Relaxed surfaces of La3Cu3Sn2Se2 (I213)

Miller indices refer to the conventional cell with roughly a = 9.6 Å. A slab's termination, or an adsorbate's site, needn't be the most stable one. Unless it was free, the lattice is the bulk crystal's, which may come from another functional.

A (110) slab (12 Cu, 12 La, 8 Se and 8 Sn atoms), relaxed in r2SCAN with the first 18 atoms held:
40
Lattice="8.4411 0 0 -2.8137 7.9583 0 0 0 29.4242" pbc="T T F"
Cu -0.688 3.471 12.147
La 2.156 4.444 12.072
Se 0.989 1.398 12.29
Cu 3.501 1.967 12.989
La 6.285 5.904 12.989
Se 0.989 7.367 13.688
Cu 3.501 6.477 13.831
La 6.285 1.525 13.907
Se -0.153 3.979 14.712
Sn 4.129 3.979 14.712
La 2.156 1.46 15.63
Cu -0.688 6.455 15.554
Sn 5.189 7.338 15.786
Cu -0.688 2.012 16.435
La 2.156 6.033 16.435
Sn 5.189 1.369 17.084
La 6.285 4.509 17.241
Cu 3.501 3.493 17.316
Se 2.831 7.904 8.131
Cu 4.863 2.236 8.67
Sn 2.534 3.275 8.871
La 4.773 5.64 8.931
Cu 1.774 5.729 8.996
La 7.753 1.803 9.673
Sn -0.522 5.196 10.02
Cu -1.971 7.425 10.437
La 3.618 0.273 10.503
Sn 5.113 3.208 11.202
Se 3.837 7.172 11.491
Se 1.09 3.162 17.954
Sn -0.413 7.244 18.271
Cu 2.115 7.452 19.009
La 7.876 0.65 19.071
Se 3.673 5.492 19.294
La 3.671 2.126 19.968
Cu 6.032 5.744 20.124
Se 6.544 3.298 20.285
La 0.652 4.851 20.399
Sn -0.952 7.545 21.267
Cu 1.26 2.092 21.417

A (110) slab (24 Cu, 24 La, 16 Se and 16 Sn atoms), relaxed in r2SCAN:
80
Lattice="9.7469 0 0 0 13.7842 0 0 0 29.4242" pbc="T T F"
Cu 3.493 4.954 8.119
La 3.602 11.648 8.209
Se 1.845 3.255 8.394
Se 6.486 10.506 8.631
Cu 2.571 0.868 8.704
Cu 7.083 7.976 8.749
La 5.12 2.743 8.934
La 9.588 9.774 8.934
Sn 5.56 5.975 9.275
Sn 0.846 12.774 9.399
Se 2.873 9.157 9.585
Se 8.032 2.281 9.696
Cu 9.688 4.29 9.861
Sn 8.945 6.868 10.21
La 7.55 12.949 10.411
Sn 4.254 0.061 10.522
La 2.358 5.981 10.524
Cu 5.096 11.376 10.604
La 1.267 1.795 11.166
Cu 1.096 8.61 11.244
La 6.029 8.625 11.258
Cu 6.265 1.718 11.407
La 7.401 4.456 11.838
Sn 4.163 3.407 11.925
Cu 4.889 5.951 11.936
Sn 8.958 10.364 12.005
La 2.478 11.189 12.089
Cu 0.105 12.917 12.181
Sn 0.73 4.491 12.929
Se 3.041 7.968 13.006
Se 8.055 0.953 13.111
Sn 5.655 11.418 13.117
La 9.683 7.638 13.713
Cu 2.444 2.589 13.806
Se 1.77 0.024 13.906
La 4.888 0.828 13.859
Se 6.573 6.849 13.884
Cu 7.266 9.435 13.924
La 3.634 5.201 14.628
Cu 8.449 5.12 14.653
La 8.507 12.029 14.796
Cu 3.576 12.11 14.772
Se 6.644 3.422 15.518
Cu 2.393 7.795 15.5
Se 1.7 10.382 15.54
Cu 7.317 0.857 15.619
La 0.015 2.618 15.566
La 4.809 9.592 15.711
Se 3.181 2.493 16.313
Sn 0.782 5.812 16.307
Se 7.915 9.262 16.418
Sn 5.604 12.739 16.495
Cu 4.979 4.314 17.243
La 7.351 6.041 17.335
Sn 4.085 6.867 17.42
Sn 9.037 0.039 17.5
Cu 0.015 11.279 17.488
La 2.527 12.774 17.586
Cu 1.391 1.728 18.017
La 1.156 8.606 18.166
Cu 5.969 8.62 18.18
La 6.14 1.651 18.259
Cu 0.223 5.854 18.82
Sn 9.128 3.385 18.902
La 7.232 11.249 18.9
La 2.676 4.282 19.014
Sn 4.072 10.362 19.214
Cu 4.814 12.94 19.563
Se 3.158 1.165 19.728
Se 7.747 8.073 19.839
Sn 5.72 4.456 20.026
Sn 0.686 11.255 20.15
La 0.247 0.703 20.491
La 4.715 7.456 20.49
Cu 7.444 2.578 20.72
Cu 2.209 9.254 20.675
Se 1.613 6.724 20.793
Se 6.718 0.191 21.031
La 8.475 5.582 21.215
Cu 8.366 12.276 21.305

A (110) slab (12 Cu, 12 La, 8 Se and 8 Sn atoms), relaxed in r2SCAN with the first 15 atoms held:
40
Lattice="8.4411 0 0 -2.8137 7.9583 0 0 0 28.7251" pbc="T T F"
Sn -0.438 5.349 11.915
La 3.471 0.53 12.072
Cu -2.126 7.472 12.147
Sn 5.189 3.23 12.989
Se 3.803 7.151 12.989
La 2.156 4.444 13.795
Cu -0.688 3.471 13.87
Se 0.989 1.398 14.013
Cu 3.501 1.967 14.712
La 6.285 5.904 14.712
Se 0.989 7.367 15.411
La 6.285 1.525 15.63
Cu 3.501 6.477 15.554
Se -0.153 3.979 16.435
Sn 4.129 3.979 16.435
La 3.622 1.835 7.993
Cu 6.262 5.69 8.018
Se 6.497 3.343 8.398
Cu 0.795 2.547 8.519
La 0.617 5.545 8.878
Sn 1.16 0.008 9.071
Se 2.57 7.89 9.616
Cu 4.96 2.543 10.423
Sn 2.386 3.391 10.551
La 4.999 5.492 10.555
La -0.672 1.993 11.19
Cu 2.128 6.016 11.302
Cu -0.678 6.501 17.302
La 2.151 1.555 17.41
Sn 5.191 7.334 17.449
Cu 7.685 1.979 18.158
La 2.135 5.816 18.176
La 6.259 4.564 19.029
Sn 5.036 1.398 19.228
Cu 3.365 3.358 19.737
Se 0.776 3.109 19.782
Sn -0.235 7.255 19.868
La 7.968 0.325 20.523
Cu 2.204 7.188 20.691
Se 3.898 5.497 20.872

A (211) slab (18 Cu, 18 La, 12 Se and 12 Sn atoms), relaxed in r2SCAN with the first 20 atoms held:
60
Lattice="8.4411 0 0 0 13.7842 0 0 0 26.7378" pbc="T T F"
Sn 2.375 7.966 11.799
Se 6.616 12.76 11.828
La 7.783 9.421 11.89
La 3.471 11.144 11.954
La 0.658 5.169 12.355
Cu 4.94 8.615 12.442
Cu 0.688 12.061 12.397
La 4.97 1.723 12.484
Cu 2.126 2.604 12.906
Cu 6.315 4.327 12.928
Se 6.616 6.892 13.602
Sn 2.375 0 13.659
Sn 8.003 2.372 13.789
Se 3.803 4.47 13.818
Cu 0.688 7.734 13.923
Cu 4.94 12.903 13.9
Sn 1.315 10.338 14.409
Se 5.475 10.338 14.409
La 3.471 7.81 14.939
La 7.783 12.979 14.874
Sn 7.423 1.197 7.65
Cu 1.605 1.424 7.62
Se 3.67 5.558 7.953
La 0.729 4.003 8.071
La 4.427 2.46 8.307
Cu 6.19 5.038 8.499
La 2.283 8.379 8.579
La 6.453 12.092 8.73
Cu 7.743 9.328 9.016
Cu 3.426 11.231 9.096
Sn 7.967 6.815 9.362
Se 0.901 11.164 9.471
Sn 5.204 9.203 9.656
Se 3.849 13.619 9.692
Cu 2.096 5.922 9.949
Cu 6.324 0.82 10.074
Sn 6.93 3.357 10.394
La 0.84 0.91 10.655
Se 2.656 3.465 10.658
La 4.958 6.038 10.892
Se 1.05 5.834 15.566
La 6.534 4.625 15.786
Sn 5.148 0.892 15.858
La 2.08 2.472 15.983
Cu 7.534 1.916 16.32
La 7.378 8.86 16.312
Cu 3.628 5.057 16.403
La 3.376 11.895 16.392
Cu 0.333 11.316 17.427
Cu 4.844 2.787 17.452
Se 0.931 13.657 17.526
Sn 5.273 6.817 17.845
Sn 1.897 9.271 17.781
Cu 4.46 9.265 17.894
Se 6.233 11.261 17.923
Se 8.267 3.26 18.302
La 1.139 6.088 18.403
La 6.721 0.357 18.601
Cu 6.3 4.476 18.706
Sn 3.76 4.423 19.008

A (310) slab (24 Cu, 24 La, 16 Se and 16 Sn atoms), relaxed in r2SCAN with the first 32 atoms held:
80
Lattice="9.7469 0 0 -4.8735 15.4112 0 0 0 27.2995" pbc="T T F"
Cu 3.628 3.853 11.313
La 8.449 3.853 11.313
Se -1.713 14.786 11.626
Cu 7.31 1.147 11.725
Cu 0 12.74 11.707
La 2.437 11.198 12.394
La 4.873 14.951 12.444
Sn 5.633 5.204 12.564
Se 1.713 2.624 12.709
Sn -0.759 10.308 12.664
Cu 1.246 8.476 12.855
La 6.171 8.476 12.855
Sn -0.759 6.645 13.045
Se 1.713 14.328 13
Sn 5.633 11.749 13.145
La 4.873 2.002 13.265
La 2.437 5.754 13.315
Cu 2.437 0.394 13.984
Cu 0 4.212 14.002
Se 8.034 2.166 14.083
La -1.298 13.1 14.396
Cu 3.628 13.1 14.396
Se 3.161 8.621 14.708
Cu 4.873 6.576 14.79
Cu -2.437 10.394 14.807
La 7.31 5.034 15.476
La 0 8.786 15.526
Sn -4.114 14.451 15.647
Sn 4.114 4.143 15.747
Se 1.713 11.871 15.792
La 1.298 2.312 15.937
Cu 6.119 2.312 15.937
Cu 2.543 7.009 7.837
Se -2.078 14.634 7.936
Cu 2.126 12.315 8.149
Cu 4.398 0.896 8.232
La 3.363 9.768 8.524
Cu 7.499 3.387 8.705
Se 7.93 5.728 8.732
Cu -4.286 14.661 8.945
La 4.835 5.844 9.444
Sn 8.697 1.136 9.468
Se 6.076 8.761 9.519
Sn 0.392 10.982 9.456
La 2.132 1.759 9.738
Sn 4.035 12.741 9.832
La 1.198 14.536 9.836
Se 1.864 4.836 9.904
Sn 5.462 2.47 9.953
La 0.442 7.543 9.993
La -2.495 12.365 10.076
Cu -1.697 9.505 10.461
Cu 7.353 6.671 10.909
Cu 4.995 10.488 10.898
Se 3.125 8.324 11.245
Se 6.596 8.229 15.993
Sn 4.101 0.46 16.18
Sn 0.813 5.595 16.199
La 2.452 15.056 16.324
La 4.837 11.212 16.389
Cu 2.471 9.371 17.135
Se -1.705 11.43 17.131
Cu -0.037 13.44 17.103
Cu -1.158 6.867 17.461
Se 7.92 2.532 17.648
La 3.771 6.839 17.662
Cu 2.475 4.255 17.857
Cu -0.125 0.712 18.064
La -2.689 14.334 18.512
La 4.885 2.592 18.576
Se 6.674 5.886 18.777
Sn 0.664 8.204 18.881
La -2.534 8.962 18.936
La 1.388 11.458 18.899
Se 1.695 2.212 19.054
La -0.212 4.675 19.105
Sn 4.083 9.575 19.295
Cu 4.592 11.987 19.287
Sn 0.698 14.682 19.327
Sn 3.617 14.252 19.405

A (100) slab (18 Cu, 18 La, 12 Se and 12 Sn atoms), relaxed in r2SCAN:
60
Lattice="9.7469 0 0 0 9.7469 0 0 0 30.2604" pbc="T T F"
La 3.703 0.433 8.12
Cu 0.954 4.633 8.141
Se 2.692 3.115 8.561
Se 6.462 1.634 8.762
Sn 8.716 5.753 9.179
Cu 4.767 7.478 9.322
Sn 0.859 9.031 9.372
La 9.402 2.321 9.489
Cu 6.888 3.958 9.514
La 7.288 8.647 10.121
La 2.322 6.074 10.293
Cu 2.334 1.371 10.436
Sn 5.559 5.62 10.929
Cu 9.603 7.295 11.196
Sn 4.019 9.105 11.167
La 5.04 2.462 11.52
Se 8.092 1.585 12.145
Se 1.612 3.138 12.06
La 8.405 4.833 12.587
Cu 3.615 4.813 12.686
La 1.165 9.601 12.734
Cu 6.162 9.655 12.708
Se 8.007 7.933 13.328
Se 1.719 6.514 13.415
La 4.85 7.234 13.755
Cu 0.008 2.412 13.942
Sn 4.093 0.699 14.309
Sn 5.658 4.098 14.384
La 7.31 1.236 15.13
La 2.437 3.559 15.13
Cu 7.31 6.084 15.13
Cu 2.437 8.426 15.13
Sn 8.963 4.098 15.877
Sn 0.781 0.699 15.952
Cu 4.865 2.412 16.318
La 0.023 7.234 16.505
Se 3.155 6.514 16.845
Se 6.613 7.933 16.932
La 3.709 9.601 17.526
Cu 1.258 4.813 17.575
Cu 8.459 9.655 17.552
La 6.216 4.833 17.673
Se 6.529 1.585 18.115
Se 3.261 3.138 18.201
La 9.58 2.462 18.74
Cu 5.017 7.295 19.064
Sn 0.854 9.105 19.093
Sn 9.061 5.62 19.331
Cu 2.539 1.371 19.824
La 2.552 6.074 19.967
La 7.332 8.647 20.139
Cu 7.732 3.958 20.747
La 5.218 2.321 20.772
Cu 0.107 7.478 20.939
Sn 4.014 9.031 20.889
Sn 5.905 5.753 21.082
Se 8.159 1.634 21.499
Se 2.182 3.115 21.7
La 1.171 0.433 22.141
Cu 3.92 4.633 22.119

A (321) slab (24 Cu, 24 La, 16 Se and 16 Sn atoms), relaxed in r2SCAN with the first 34 atoms held:
80
Lattice="8.4411 0 0 -2.8137 21.0557 0 0 0 26.0036" pbc="T T F"
La 4.97 0.327 11.296
Se -0.153 8.272 11.338
Sn 4.129 8.272 11.338
Cu -0.688 10.887 11.324
Sn 5.189 11.797 11.254
La 6.285 5.689 11.381
Cu 0.688 16.185 11.353
La 0.658 2.007 11.685
Cu -0.688 20.488 11.686
Sn 2.375 14.102 11.829
Se 3.803 3.618 11.867
Cu 6.315 2.824 12.293
La 2.156 10.777 12.294
Se -1.825 16.157 12.254
Se 0.989 18.576 12.499
La 2.156 6.192 13.03
Cu 3.501 19.343 12.974
Sn -0.438 12.452 13.537
Cu -0.688 6.977 13.61
La 6.285 9.6 13.554
Se 2.661 0.752 13.943
Sn 6.943 0.752 13.943
Cu 2.126 3.367 13.929
Sn -0.438 4.278 13.859
La 4.97 13.863 13.901
Cu 3.501 8.665 13.958
La -2.156 19.225 13.986
Cu 2.126 12.968 14.291
La 0.658 15.543 14.29
Sn 5.189 6.582 14.434
Se 3.803 17.154 14.472
La 4.97 3.257 14.899
Se 0.989 8.637 14.859
Cu -2.126 16.36 14.898
Sn 2.337 18.548 8.036
La 7.189 0.072 8.141
Sn 5.017 6.331 8.112
Cu 1.464 20.889 8.446
Cu 7.5 5.982 8.622
La 3.859 3.291 8.767
Sn 1.374 15.924 8.763
Cu 4.76 18.206 8.831
Cu 0.687 2.751 8.898
La 3.44 13.329 8.886
Se 5.505 15.687 8.915
Sn 1.93 0.464 8.975
La 1.996 7.997 8.97
La 6.286 9.27 9.155
Se 1.04 11.007 9.271
Se 1.157 5.056 9.466
Cu 3.64 10.367 9.565
Se 6.692 2.675 9.737
La -0.768 18.151 9.703
Cu 3.546 5.849 10.328
La -0.55 13.747 10.324
Cu 5.036 14.47 11.026
Sn 5.178 19.947 10.954
La 3.568 17.055 11.144
Se 3.694 10.987 15.071
La 1.81 19.834 15.575
Cu 6.136 11.765 15.768
La 0.819 1.867 16.151
Sn 2.349 5.036 16.31
La -0.628 6.824 16.525
La 0.572 11.473 16.474
Se 2.561 14.116 16.496
Sn -1.701 14.26 16.672
Sn -0.614 17.628 16.658
Cu 4.927 5.432 16.841
La 3.59 8.267 16.825
Se 6.485 9.576 16.916
Sn 4.817 20.194 16.947
Cu -1.034 20.13 16.979
Cu 6.074 1.246 17.073
Cu 0.602 15.351 17.126
La 4.443 16.52 17.171
Se 3.527 0.879 17.309
Cu 0.219 4.266 17.521
Se 6.418 3.668 17.719
Cu 1.052 8.999 18.193

A (301) slab (24 Cu, 24 La, 16 Se and 16 Sn atoms), relaxed in r2SCAN with the first 32 atoms held:
80
Lattice="9.7469 0 0 4.8735 15.4112 0 0 0 27.6788" pbc="T T F"
La 4.873 0.36 12.133
La 2.437 4.313 12.083
Se 6.586 9.872 12.131
Sn 10.506 7.225 12.253
Se 12.908 14.953 12.298
La 6.171 13.1 12.443
Cu 10.993 13.1 12.443
Sn 5.633 3.563 12.633
Se 12.908 11.246 12.589
Se 1.713 0.916 12.756
La 7.31 6.475 12.804
La 9.747 10.428 12.753
Cu 9.747 5 13.625
Cu 12.184 8.887 13.608
Sn 4.114 6.745 13.694
Cu 3.628 2.312 13.984
La 8.449 2.312 13.984
Sn 8.987 13.29 14.275
Cu 4.873 15.035 14.344
Cu 7.31 11.147 14.361
Se 1.713 3.708 15.213
La 4.873 9.607 15.216
La 12.184 13.56 15.165
Sn 5.633 1.061 15.336
Se 8.034 8.789 15.38
Cu 6.119 6.935 15.526
La 11.045 6.935 15.526
Se 8.034 5.081 15.671
Sn 5.633 12.809 15.716
La 4.873 4.263 15.836
Se 11.46 10.163 15.838
La 2.437 0.31 15.886
Sn 12.694 10.442 7.611
Cu 13.67 14.977 8.032
La 9.16 14.83 8.086
Cu 2.612 7.961 8.343
Cu 10.354 11.839 8.427
Sn 6.052 13.696 8.463
Se 6.958 0.822 8.863
Cu 1.79 3.797 9.015
Cu 4.837 11.491 8.963
Se 3.379 5.795 9.185
La 9.897 6.186 9.229
La 7.327 10.437 9.196
Sn 10.415 9.437 9.306
La 5.926 3.818 9.423
Se 3.48 1.934 9.553
Se 6.718 7.134 9.718
La 10.151 1.375 9.895
La 12.494 12.98 9.931
Cu 7.438 14.84 10.4
Sn 9.149 12.829 10.561
Cu 8.559 8.347 10.898
La 3.87 8.785 10.897
Cu 7.336 1.851 11.211
Sn 8.885 4.001 11.248
Cu 4.849 5.893 11.264
Cu 7.305 2.754 16.725
Cu 9.752 14.244 16.699
Sn 8.94 0.722 16.792
La 8.634 11.481 17.04
Cu 13.415 11.614 17.137
Sn 4.274 7.135 17.479
Cu 9.341 8.618 17.674
La 10.047 3.562 17.949
Cu 2.92 5.129 18.197
Se 11.447 13.001 18.182
Se 3.236 2.706 18.417
La 7.435 6.442 18.36
Cu 1.539 0.892 18.489
La 5.727 0.937 18.601
La 4.76 13.825 18.732
La 12.004 9.497 18.824
Se 8.035 14.364 18.771
Sn 10.621 6.595 18.882
Se 7.095 3.543 19.032
Cu 5.561 8.459 19.236
Sn 5.148 10.868 19.359
Cu 7.362 12.126 19.562
Sn 7.962 9.562 19.767

A (111) slab (24 Cu, 24 La, 16 Se and 16 Sn atoms), relaxed in r2SCAN with the first 33 atoms held:
80
Lattice="13.7842 0 0 6.8921 11.9375 0 0 0 26.0842" pbc="T T F"
Sn 12.71 3.359 10.883
Sn 18.304 9.328 10.883
Sn 10.338 11.188 10.883
Se 13.784 7.958 11.168
La 11.256 0.53 11.979
La 1.723 1.925 11.979
Cu 8.615 1.967 12.009
Cu 4.288 3.493 12.009
Cu 7.773 6.477 12.009
La 7.698 9.483 11.979
Se 16.206 5.378 12.31
Se 10.338 7.151 12.31
Se 14.808 11.346 12.31
Sn 6.892 3.979 12.637
Cu 12.942 2.476 13.447
Cu 18.953 9.97 13.447
Cu 9.457 11.429 13.447
La 12.867 5.439 13.477
La 16.425 8.423 13.477
La 12.061 10.013 13.477
Sn 4.52 1.369 13.697
Sn 10.338 3.23 13.697
Sn 5.818 7.338 13.697
Se 0 0 13.982
La 7.698 1.525 14.793
La 4.364 4.509 14.793
La 8.615 5.904 14.793
Cu 15.507 5.946 14.823
Cu 11.18 7.472 14.823
Cu 14.665 10.456 14.823
Se 14.808 3.388 15.124
Se 9.314 9.357 15.124
Se 17.23 11.13 15.124
Cu 6.352 1.686 7.766
Cu 9.148 4.659 7.766
Cu 5.176 5.593 7.766
La 2.935 0.64 8.032
La 11.762 2.222 8.032
Sn 11.571 5.459 7.965
Sn 17.055 7.291 7.965
La 5.979 9.076 8.032
Sn 12.727 11.125 7.965
Se 6.892 3.979 8.157
Cu 14.534 2.454 9.172
La 14.677 5.415 9.233
La 11.135 8.456 9.233
La 15.54 10.003 9.233
Cu 8.643 10.062 9.172
Cu 18.177 11.359 9.172
Sn 0 0 9.432
Se 9.431 1.165 9.54
Se 3.185 3.188 9.54
Se 8.06 7.585 9.54
La 5.946 1.47 10.623
La 9.538 4.415 10.623
Cu 12.079 5.966 10.614
La 5.192 6.053 10.623
Cu 16.362 7.478 10.614
Cu 12.912 10.431 10.614
Sn 13.784 7.958 15.712
La 2.514 0.609 16.234
La 12 1.873 16.234
La 6.162 9.455 16.234
Cu 5.233 2.032 16.58
Cu 9.408 3.516 16.58
Se 6.892 3.979 16.61
Sn 11.43 5.299 16.612
Cu 6.035 6.39 16.58
Sn 17.264 7.249 16.612
Sn 12.658 11.327 16.612
La 14.833 5.159 17.455
La 10.836 8.45 17.455
La 15.684 10.266 17.455
Se 9.353 1.335 17.851
Se 3.372 3.17 17.851
Se 7.952 7.433 17.851
Sn 0 0 18.433
Cu 11.313 0.29 18.585
Cu 1.487 1.995 18.585
Cu 7.876 9.652 18.585

A (301) slab (48 Cu, 48 La, 32 Se and 32 Sn atoms), relaxed in r2SCAN:
160
Lattice="9.7469 0 0 0 30.8224 0 0 0 27.969" pbc="T T F"
Sn 6.651 26.479 6.733
Cu 7.552 24.446 8.091
Sn 0.576 28.686 8.064
La 4.055 30.164 8.114
Sn 3.018 10.385 8.204
Cu 9.1 26.274 8.228
Cu 8.38 30.298 8.153
Cu 5.039 27.515 8.258
Sn 0.158 9.064 8.431
Cu 2.461 7.866 8.488
Cu 0.652 11.464 8.703
Se 2.204 16.557 8.9
Se 6.646 0.77 9.042
La 7.083 10.512 9.019
Sn 5.667 13.444 8.951
La 2.278 26.006 9.043
La 5.282 22.079 9.119
Se 8.173 21.031 9.239
Se 3.151 5.658 9.339
La 0.948 19.221 9.317
Se 3.23 1.951 9.481
La 5.796 3.763 9.508
La 2.503 13.648 9.459
Cu 7.692 14.952 9.509
Se 8.057 17.346 9.467
Cu 6.45 19.195 9.497
Sn 5.667 25.267 9.546
La 0.017 6.223 9.568
Cu 1.541 3.649 9.68
Se 1.812 22.647 9.668
Se 6.588 6.906 9.934
La 5.145 16.483 10.043
La 7.547 28.072 9.953
Cu 2.098 29.187 10.003
La 0.461 0.76 10.199
Cu 4.409 11.436 10.163
Sn 9.107 13.022 10.227
Sn 4.311 28.164 10.641
Cu 8.531 8.435 10.809
Cu 3.707 23.912 10.76
La 8.725 24.127 10.759
Sn 4.129 19.494 10.941
La 3.903 8.563 11.03
Sn 8.951 3.658 11.106
Cu 2.426 17.395 11.202
Cu 0.053 21.313 11.216
Cu 7.249 1.684 11.322
Cu 4.976 5.777 11.528
La 9.541 15.845 11.888
La 4.541 0.304 12.065
Se 6.778 9.853 12.058
La 7.363 19.817 12.06
Se 1.874 25.286 12.148
La 0.126 10.578 12.193
La 6.177 13.052 12.235
Cu 1.266 13.259 12.19
Sn 5.757 22.742 12.19
La 2.491 4.396 12.257
Se 3.11 15.107 12.285
Sn 0.855 7.391 12.428
Se 8.055 30.282 12.371
Se 3.163 11.37 12.464
La 1.231 28.323 12.489
Sn 0.795 19.031 12.579
Cu 6.12 28.618 12.566
Sn 5.653 3.454 12.71
La 2.486 22.023 12.702
Se 8.085 26.67 12.664
Se 6.478 16.255 12.834
La 4.952 25.834 12.796
Se 1.632 0.913 13.025
La 7.359 6.658 13.024
Cu 9.728 5.048 13.464
Cu 4.898 20.546 13.457
Cu 7.437 24.347 13.526
Sn 9.007 22.212 13.626
Cu 2.55 9.041 13.743
Sn 4.152 6.836 13.886
La 3.672 17.808 13.905
Cu 8.543 17.765 13.909
La 8.545 2.226 14.064
Cu 3.67 2.27 14.06
Sn 9.026 13.199 14.083
Cu 7.424 10.994 14.226
Sn 4.133 28.645 14.343
Cu 2.564 26.51 14.443
Cu 4.854 14.987 14.505
Cu 0.024 30.311 14.512
La 2.486 13.377 14.945
Se 6.506 19.122 14.944
Se 1.604 3.78 15.135
La 0.079 25.023 15.173
Sn 0.78 16.58 15.259
Se 3.212 24.187 15.305
La 7.359 28.834 15.267
Sn 5.668 1.004 15.39
Cu 1.247 22.239 15.403
Se 8.036 8.665 15.505
Sn 5.729 12.644 15.541
La 6.105 22.534 15.48
Se 3.182 20.575 15.598
Se 7.983 4.928 15.684
La 1.304 6.982 15.734
La 7.364 15.638 15.712
Cu 6.14 6.775 15.779
La 5 9.456 15.776
Se 6.747 25.571 15.821
Sn 0.883 28.115 15.779
La 2.49 0.218 15.909
Se 1.904 10.182 15.911
La 9.414 19.731 15.904
La 4.668 4.19 16.081
Cu 0.103 14.258 16.441
Cu 2.376 18.351 16.647
Cu 7.3 2.64 16.767
Cu 4.926 29.544 16.753
La 8.776 11.471 16.939
Sn 4.077 16.377 16.863
Sn 9.002 0.541 17.028
Cu 3.658 11.6 17.16
La 3.851 26.73 17.21
Cu 8.58 26.945 17.209
Sn 9.185 22.693 17.328
Sn 4.233 7.013 17.742
Cu 9.283 8.598 17.806
La 5.335 19.274 17.77
La 0.271 3.552 17.926
Se 1.714 13.129 18.035
Cu 6.971 21.671 17.965
La 2.673 22.785 18.016
Cu 6.414 16.386 18.289
Se 6.685 28.21 18.301
La 4.891 13.812 18.401
Sn 0.794 25.59 18.423
Cu 1.577 0.839 18.472
Se 3.184 2.689 18.502
Cu 2.818 5.083 18.46
La 7.377 6.386 18.51
La 0.923 16.272 18.461
Se 8.103 18.083 18.488
Se 8.024 14.376 18.63
La 5.821 0.813 18.652
Se 3.299 29.826 18.73
La 0.408 28.778 18.85
Se 1.773 19.265 18.927
La 7.151 24.851 18.926
Sn 0.794 6.591 19.018
La 2.209 9.523 18.95
Se 7.077 3.478 19.069
Cu 5.525 8.57 19.266
Sn 5.032 10.971 19.538
Cu 7.334 12.169 19.481
Cu 0.165 23.342 19.711
Cu 4.227 24.584 19.741
Sn 7.891 9.65 19.765
Cu 3.507 20.559 19.816
La 8.929 20.693 19.855
Sn 5.45 22.171 19.905
Cu 2.678 26.411 19.878
Sn 1.778 24.378 21.236
